Relaxed structures from a DFT study of Si2 adsorbed on Si-terminated MnP-type RhSi(011) (axes b < a < c)

They can include metastable forms and reference structures, such as a clean host or a free molecule. Learned potentials proposed many of the starting structures, and made any amorphous part.

A slab (Rh48Si50), relaxed in rev-vdW-DF2 with the first 48 atoms held:
98
Lattice="13.2151 0 0 -5.5688 11.9845 0 0 0 22.5" pbc="T T F"
Si 12.645 1.027 6
Si 5.431 1.414 6
Si 7.949 4.023 6
Si 0.735 4.41 6
Si 3.253 7.019 6
Si 9.255 7.406 6
Si -1.443 10.016 6
Si 4.559 10.403 6
Rh 10.353 0.718 6.726
Rh 1.421 2.201 6.726
Rh 5.657 3.714 6.726
Rh 9.94 5.197 6.726
Rh 0.961 6.71 6.726
Rh 5.244 8.194 6.726
Rh -3.735 9.707 6.726
Rh 0.548 11.19 6.726
Rh 3.475 0.243 6.992
Rh 7.711 1.756 6.992
Rh -1.221 3.239 6.992
Rh 3.015 4.752 6.992
Rh 7.298 6.235 6.992
Rh -1.681 7.748 6.992
Rh 2.602 9.231 6.992
Rh 6.838 10.744 6.992
Si 3.701 2.543 7.718
Si 9.702 2.93 7.718
Si -0.995 5.539 7.718
Si 5.006 5.926 7.718
Si 7.524 8.535 7.718
Si 0.31 8.922 7.718
Si 2.828 11.531 7.718
Si -4.386 11.918 7.718
Si 0.161 2.173 8.795
Si 6.162 2.559 8.795
Si 8.68 5.169 8.795
Si 1.466 5.556 8.795
Si 3.984 8.165 8.795
Si -3.23 8.552 8.795
Si -0.712 11.161 8.795
Si 5.289 11.548 8.795
Rh 6.848 0.35 9.521
Rh 11.084 1.863 9.521
Rh 2.152 3.346 9.521
Rh 6.388 4.859 9.521
Rh -2.544 6.343 9.521
Rh 1.692 7.856 9.521
Rh 5.975 9.339 9.521
Rh -3.004 10.852 9.521
Rh 8.443 2.919 9.729
Rh -0.481 4.385 9.741
Rh 3.751 5.919 9.735
Rh -0.942 8.918 9.749
Rh 3.353 10.383 9.737
Rh 7.565 11.912 9.736
Rh 4.233 1.41 9.752
Rh 8.044 7.385 9.751
Si 9.147 0.713 10.46
Si 1.929 1.086 10.473
Si 4.418 3.712 10.492
Si 10.446 4.07 10.5
Si -0.263 6.695 10.484
Si 5.752 7.076 10.506
Si 8.244 9.704 10.478
Si 1.07 10.068 10.502
Si 7.017 3.822 11.506
Si 5.643 0.404 11.67
Si 11.647 0.795 11.675
Si 0.91 3.454 11.665
Si 9.44 6.435 11.671
Si 2.321 6.768 11.675
Si 4.729 9.43 11.674
Si -2.385 9.771 11.663
Rh 7.656 1.579 12.22
Rh 3.314 0.166 12.256
Rh -1.409 3.154 12.277
Rh 3.032 4.546 12.278
Rh 7.152 6.14 12.306
Rh -1.687 7.553 12.264
Rh 2.431 9.133 12.277
Rh 6.817 10.568 12.261
Rh 0.697 1.166 12.48
Rh 5.06 2.611 12.531
Rh 0.311 5.618 12.502
Rh 4.554 7.129 12.526
Rh 8.831 8.628 12.486
Rh -0.166 10.139 12.511
Rh 4.074 11.602 12.451
Rh 9.185 4.113 12.599
Si 2.714 2.328 13.046
Si -4.163 10.938 13.022
Si -2.005 5.323 13.081
Si 0.549 7.915 13.062
Si 6.533 8.333 13.06
Si 5.258 4.919 13.151
Si 9.995 1.899 13.271
Si 1.813 11.258 13.277
Si 7.187 3.297 13.981
Si 8.284 0.979 14.659

A slab (Rh48Si50), relaxed in rev-vdW-DF2 with the first 48 atoms held:
98
Lattice="13.2151 0 0 -5.5688 11.9845 0 0 0 22.5" pbc="T T F"
Si 12.645 1.027 6
Si 5.431 1.414 6
Si 7.949 4.023 6
Si 0.735 4.41 6
Si 3.253 7.019 6
Si 9.255 7.406 6
Si -1.443 10.016 6
Si 4.559 10.403 6
Rh 10.353 0.718 6.726
Rh 1.421 2.201 6.726
Rh 5.657 3.714 6.726
Rh 9.94 5.197 6.726
Rh 0.961 6.71 6.726
Rh 5.244 8.194 6.726
Rh -3.735 9.707 6.726
Rh 0.548 11.19 6.726
Rh 3.475 0.243 6.992
Rh 7.711 1.756 6.992
Rh -1.221 3.239 6.992
Rh 3.015 4.752 6.992
Rh 7.298 6.235 6.992
Rh -1.681 7.748 6.992
Rh 2.602 9.231 6.992
Rh 6.838 10.744 6.992
Si 3.701 2.543 7.718
Si 9.702 2.93 7.718
Si -0.995 5.539 7.718
Si 5.006 5.926 7.718
Si 7.524 8.535 7.718
Si 0.31 8.922 7.718
Si 2.828 11.531 7.718
Si -4.386 11.918 7.718
Si 0.161 2.173 8.795
Si 6.162 2.559 8.795
Si 8.68 5.169 8.795
Si 1.466 5.556 8.795
Si 3.984 8.165 8.795
Si -3.23 8.552 8.795
Si -0.712 11.161 8.795
Si 5.289 11.548 8.795
Rh 6.848 0.35 9.521
Rh 11.084 1.863 9.521
Rh 2.152 3.346 9.521
Rh 6.388 4.859 9.521
Rh -2.544 6.343 9.521
Rh 1.692 7.856 9.521
Rh 5.975 9.339 9.521
Rh -3.004 10.852 9.521
Rh -0.475 4.394 9.738
Rh 3.749 5.913 9.739
Rh 8.046 7.392 9.749
Rh 3.346 10.385 9.734
Rh 7.571 11.909 9.737
Rh 4.203 1.397 9.771
Rh 8.442 2.907 9.776
Rh -0.93 8.938 9.771
Si 9.137 0.699 10.487
Si 1.907 1.087 10.493
Si 4.436 3.707 10.495
Si 10.46 4.081 10.487
Si -0.264 6.705 10.494
Si 5.749 7.081 10.489
Si 8.245 9.704 10.48
Si 1.077 10.07 10.496
Si 5.647 0.506 11.52
Si 0.925 3.474 11.647
Si 7.019 3.818 11.647
Si -2.407 9.792 11.642
Si 11.708 0.813 11.655
Si 9.449 6.47 11.668
Si 2.313 6.795 11.666
Si 4.716 9.477 11.672
Rh -1.358 3.176 12.29
Rh 3.057 4.554 12.274
Rh 7.136 6.158 12.292
Rh -1.672 7.592 12.294
Rh 2.412 9.183 12.307
Rh 6.819 10.587 12.267
Rh 3.345 0.132 12.459
Rh 0.736 1.163 12.531
Rh 7.659 1.639 12.451
Rh 9.246 4.17 12.501
Rh 0.336 5.644 12.518
Rh 4.531 7.162 12.508
Rh 8.825 8.642 12.503
Rh 4.114 11.672 12.527
Rh -0.198 10.199 12.563
Rh 5.026 2.557 12.706
Si -1.977 5.356 13.05
Si 6.518 8.35 13.033
Si 9.979 1.971 13.068
Si 2.654 2.393 13.1
Si 5.252 4.958 13.087
Si 0.546 7.951 13.087
Si -4.192 10.925 13.096
Si 1.863 11.327 13.185
Si 5.109 0.189 14.037
Si 6.578 2.077 14.575

A slab (Rh48Si50), relaxed in rev-vdW-DF2 with the first 48 atoms held:
98
Lattice="13.2151 0 0 -5.5688 11.9845 0 0 0 22.5" pbc="T T F"
Si 12.645 1.027 6
Si 5.431 1.414 6
Si 7.949 4.023 6
Si 0.735 4.41 6
Si 3.253 7.019 6
Si 9.255 7.406 6
Si -1.443 10.016 6
Si 4.559 10.403 6
Rh 10.353 0.718 6.726
Rh 1.421 2.201 6.726
Rh 5.657 3.714 6.726
Rh 9.94 5.197 6.726
Rh 0.961 6.71 6.726
Rh 5.244 8.194 6.726
Rh -3.735 9.707 6.726
Rh 0.548 11.19 6.726
Rh 3.475 0.243 6.992
Rh 7.711 1.756 6.992
Rh -1.221 3.239 6.992
Rh 3.015 4.752 6.992
Rh 7.298 6.235 6.992
Rh -1.681 7.748 6.992
Rh 2.602 9.231 6.992
Rh 6.838 10.744 6.992
Si 3.701 2.543 7.718
Si 9.702 2.93 7.718
Si -0.995 5.539 7.718
Si 5.006 5.926 7.718
Si 7.524 8.535 7.718
Si 0.31 8.922 7.718
Si 2.828 11.531 7.718
Si -4.386 11.918 7.718
Si 0.161 2.173 8.795
Si 6.162 2.559 8.795
Si 8.68 5.169 8.795
Si 1.466 5.556 8.795
Si 3.984 8.165 8.795
Si -3.23 8.552 8.795
Si -0.712 11.161 8.795
Si 5.289 11.548 8.795
Rh 6.848 0.35 9.521
Rh 11.084 1.863 9.521
Rh 2.152 3.346 9.521
Rh 6.388 4.859 9.521
Rh -2.544 6.343 9.521
Rh 1.692 7.856 9.521
Rh 5.975 9.339 9.521
Rh -3.004 10.852 9.521
Rh 4.225 1.406 9.749
Rh -0.473 4.398 9.735
Rh 3.744 5.918 9.738
Rh 8.045 7.389 9.729
Rh 3.355 10.383 9.736
Rh 7.566 11.898 9.741
Rh 8.45 2.935 9.752
Rh -0.952 8.908 9.751
Si 9.128 0.709 10.474
Si 1.923 1.085 10.485
Si 4.419 3.715 10.503
Si 10.461 4.072 10.492
Si -0.266 6.7 10.506
Si 5.748 7.098 10.459
Si 8.245 9.69 10.5
Si 1.067 10.067 10.479
Si 9.466 6.476 11.506
Si 5.607 0.457 11.665
Si 11.705 0.783 11.666
Si 0.901 3.459 11.677
Si 6.945 3.79 11.67
Si 2.299 6.765 11.675
Si 4.768 9.4 11.675
Si -2.401 9.775 11.671
Rh 7.164 6.112 12.22
Rh 3.302 0.155 12.265
Rh 7.71 1.577 12.258
Rh -1.413 3.167 12.277
Rh 2.999 4.556 12.281
Rh -1.706 7.576 12.307
Rh 2.451 9.138 12.262
Rh 6.841 10.538 12.277
Rh 0.705 1.152 12.503
Rh 5.007 2.626 12.515
Rh 9.191 4.189 12.528
Rh 0.287 5.636 12.527
Rh 4.545 7.086 12.45
Rh -0.156 10.147 12.488
Rh 4.151 11.61 12.482
Rh 8.816 8.566 12.601
Si 9.923 1.944 13.047
Si 1.846 11.321 13.023
Si 2.688 2.336 13.063
Si 0.544 7.938 13.061
Si -4.156 10.911 13.082
Si -2.014 5.341 13.153
Si 5.188 4.894 13.279
Si 6.464 8.365 13.269
Si 8.925 6.405 13.981
Si 6.371 6.424 14.661

A slab (Rh48Si50), relaxed in rev-vdW-DF2 with the first 48 atoms held:
98
Lattice="13.2151 0 0 -5.5688 11.9845 0 0 0 22.5" pbc="T T F"
Si 12.645 1.027 6
Si 5.431 1.414 6
Si 7.949 4.023 6
Si 0.735 4.41 6
Si 3.253 7.019 6
Si 9.255 7.406 6
Si -1.443 10.016 6
Si 4.559 10.403 6
Rh 10.353 0.718 6.726
Rh 1.421 2.201 6.726
Rh 5.657 3.714 6.726
Rh 9.94 5.197 6.726
Rh 0.961 6.71 6.726
Rh 5.244 8.194 6.726
Rh -3.735 9.707 6.726
Rh 0.548 11.19 6.726
Rh 3.475 0.243 6.992
Rh 7.711 1.756 6.992
Rh -1.221 3.239 6.992
Rh 3.015 4.752 6.992
Rh 7.298 6.235 6.992
Rh -1.681 7.748 6.992
Rh 2.602 9.231 6.992
Rh 6.838 10.744 6.992
Si 3.701 2.543 7.718
Si 9.702 2.93 7.718
Si -0.995 5.539 7.718
Si 5.006 5.926 7.718
Si 7.524 8.535 7.718
Si 0.31 8.922 7.718
Si 2.828 11.531 7.718
Si -4.386 11.918 7.718
Si 0.161 2.173 8.795
Si 6.162 2.559 8.795
Si 8.68 5.169 8.795
Si 1.466 5.556 8.795
Si 3.984 8.165 8.795
Si -3.23 8.552 8.795
Si -0.712 11.161 8.795
Si 5.289 11.548 8.795
Rh 6.848 0.35 9.521
Rh 11.084 1.863 9.521
Rh 2.152 3.346 9.521
Rh 6.388 4.859 9.521
Rh -2.544 6.343 9.521
Rh 1.692 7.856 9.521
Rh 5.975 9.339 9.521
Rh -3.004 10.852 9.521
Rh 4.223 1.402 9.735
Rh 8.44 2.922 9.738
Rh -0.474 4.393 9.729
Rh 8.051 7.386 9.736
Rh -0.953 8.902 9.741
Rh 3.353 10.394 9.749
Rh 3.744 5.912 9.751
Rh 7.577 11.923 9.752
Si 9.115 0.719 10.503
Si 1.942 1.076 10.492
Si 4.43 3.704 10.506
Si 10.444 4.102 10.46
Si -0.274 6.694 10.5
Si 5.763 7.071 10.479
Si 8.255 9.698 10.474
Si 1.05 10.074 10.485
Si 0.947 3.48 11.507
Si 5.597 0.463 11.676
Si 11.641 0.794 11.67
Si 6.995 3.769 11.675
Si 9.464 6.404 11.676
Si 2.294 6.779 11.671
Si 4.734 9.446 11.664
Si -2.383 9.772 11.666
Rh -1.355 3.116 12.221
Rh 3.283 0.171 12.277
Rh 7.695 1.56 12.281
Rh 2.99 4.58 12.306
Rh 7.147 6.142 12.262
Rh -1.677 7.542 12.277
Rh 2.429 9.144 12.265
Rh 6.837 10.565 12.258
Rh 0.672 1.192 12.528
Rh 4.983 2.64 12.527
Rh 9.241 4.09 12.45
Rh 4.539 7.151 12.488
Rh 8.847 8.614 12.481
Rh -0.168 10.14 12.503
Rh 4.134 11.615 12.514
Rh 0.297 5.57 12.601
Si 6.542 8.325 13.023
Si -4.165 10.933 13.047
Si 5.24 4.942 13.061
Si 0.54 7.915 13.082
Si 1.815 11.324 13.062
Si 2.681 2.346 13.153
Si 9.883 1.898 13.278
Si -2.054 5.369 13.269
Si 0.407 3.409 13.981
Si 11.066 3.428 14.661
